Relaxed crystal structures

Bi3TeSe2 (P-3m1), relaxed in HSE06+D3:
{"group": "P-3m1", "cell": {"a": 4.221, "c": 22.932}, "sites": [["Bi", "2c", 0, 0, 0.1359], ["Bi", "2d", "1/3", "2/3", 0.2945], ["Bi", "2d", "1/3", "2/3", 0.5373], ["Te", "2d", "1/3", "2/3", 0.0592], ["Se", "2c", 0, 0, 0.3596], ["Se", "2d", "1/3", "2/3", 0.7845]]}

HgTeSe2 (C2/m), relaxed in HSE06+D3:
{"group": "C2/m", "cell": {"a": 7.564, "b": 3.939, "c": 7.395, "beta": 109.86}, "sites": [["Hg", "2a", 0, 0, 0], ["Te", "2d", 0, 0.5, 0.5], ["Se", "4i", 0.1754, 0, 0.7653]]}

HgTeSe2 (P21), relaxed in HSE06+D3:
{"group": "P2_1", "cell": {"a": 4.338, "b": 5.895, "c": 8.515, "beta": 89.43}, "sites": [["Hg", "2a", 0.2673, 0, 0.0969], ["Te", "2a", 0.7612, 0.4075, 0.3689], ["Se", "2a", 0.1029, 0.4937, 0.1327], ["Se", "2a", 0.6658, 0.9892, 0.311]]}

CdTeSe2 (P21), no spin, relaxed in HSE06+D3:
{"group": "P2_1", "cell": {"a": 5.549, "b": 5.636, "c": 7.915, "beta": 103.1}, "sites": [["Cd", "2a", 0.2458, 0, -0.0042], ["Te", "2a", 0.8461, 0.0611, 0.3952], ["Se", "2a", 0.1085, 0.2837, 0.2187], ["Se", "2a", 0.5566, 0.7458, 0.2209]]}
